Relaxed surfaces of NiPt2Pd2 (I4/mmm)

Miller indices refer to the conventional cell with roughly a = 2.7 Å, c = 19.1 Å. A slab's termination, or an adsorbate's site, needn't be the most stable one. Unless it was free, the lattice is the bulk crystal's, which may come from another functional.

A (105) slab (5 Ni, 10 Pd and 10 Pt atoms, net moment 12.2 μB), relaxed in r2SCAN:
25
Lattice="2.737 0 0 -1.3685 11.7397 0 0 0 23.3823" pbc="T T F"
Pt 0 9.153 7.205
Pd 1.369 11.58 7.185
Pd 1.369 2.321 7.263
Pt 0 4.76 7.346
Ni 1.369 6.938 7.266
Pt 0 7.573 9.41
Pd 1.369 0.701 9.482
Ni 1.369 5.334 9.452
Pd 1.369 10.031 9.455
Pt 0 3.108 9.582
Pt 0 5.96 11.57
Ni 1.369 3.763 11.691
Pd 1.369 8.416 11.676
Pd 0 10.85 11.706
Pt 0 1.566 11.813
Pt 0 4.418 13.8
Ni 1.369 2.192 13.931
Pd 1.369 6.825 13.9
Pd 0 9.235 13.927
Pt 1.369 11.692 13.973
Pt 0 2.766 16.037
Ni 1.369 0.588 16.116
Pd 1.369 5.205 16.12
Pd 0 7.686 16.197
Pt 1.369 10.113 16.178

A (001) slab (2 Ni, 4 Pd and 4 Pt atoms, net moment 4.4 μB), relaxed in r2SCAN:
10
Lattice="2.737 0 0 0 2.737 0 0 0 31.3426" pbc="T T F"
Pd 0 0 7.181
Pt 1.369 1.369 9.181
Ni 0 0 10.904
Pt 1.369 1.369 12.637
Pd 0 0 14.666
Pd 1.369 1.369 16.677
Pt 0 0 18.706
Ni 1.369 1.369 20.439
Pt 0 0 22.162
Pd 1.369 1.369 24.162

A (107) slab (6 Ni, 12 Pd and 12 Pt atoms, net moment 14.2 μB), relaxed in r2SCAN:
30
Lattice="2.737 0 0 -1.3685 13.5192 0 0 0 25.4049" pbc="T T F"
Pd 0 11.003 7.231
Pt 1.369 13.337 7.679
Ni 1.369 1.942 7.917
Pt 0 4.107 8.208
Pd 1.369 6.47 8.539
Pd 0 8.85 8.949
Pt 1.369 11.226 9.583
Ni 0 13.453 9.85
Pt 0 2.151 10.13
Pd 1.369 4.567 10.564
Pd 0 6.952 10.938
Pt 1.369 9.311 11.453
Ni 0 11.51 11.76
Pt 0 0.189 12.029
Pd 1.369 2.592 12.501
Pd 0 4.995 12.904
Pt 1.369 7.398 13.376
Ni 0 9.596 13.645
Pt 1.369 11.795 13.952
Pd 1.369 0.634 14.466
Pd 0 3.019 14.84
Pt 1.369 5.436 15.275
Ni 0 7.653 15.555
Pt 1.369 9.879 15.822
Pd 0 12.256 16.456
Pd 0 1.117 16.866
Pt 1.369 3.479 17.197
Ni 0 5.645 17.488
Pt 1.369 7.769 17.725
Pd 0 10.103 18.174

A (103) slab (5 Ni, 10 Pd and 10 Pt atoms, net moment 12 μB), relaxed in r2SCAN:
25
Lattice="2.737 0 0 -1.3685 10.3853 0 0 0 26.3904" pbc="T T F"
Pd 0 3.329 7.22
Pt 1.369 1.007 7.691
Ni 1.369 9.296 8.213
Pt 0 7.207 8.717
Pd 1.369 4.849 9.086
Pd 0 2.414 9.694
Pt 0 10.364 10.178
Ni 1.369 8.189 10.67
Pt 0 6.048 11.248
Pd 1.369 3.695 11.698
Pd 0 1.31 12.181
Pt 0 9.252 12.62
Ni 1.369 7.139 13.195
Pt 0 5.027 13.77
Pd 1.369 2.583 14.21
Pd 0 0.198 14.692
Pt 0 8.23 15.142
Ni 1.369 6.089 15.721
Pt 0 3.915 16.212
Pd 1.369 1.479 16.696
Pd 1.369 9.43 17.304
Pt 0 7.071 17.673
Ni 1.369 4.982 18.178
Pt 0 2.886 18.7
Pd 1.369 0.564 19.171
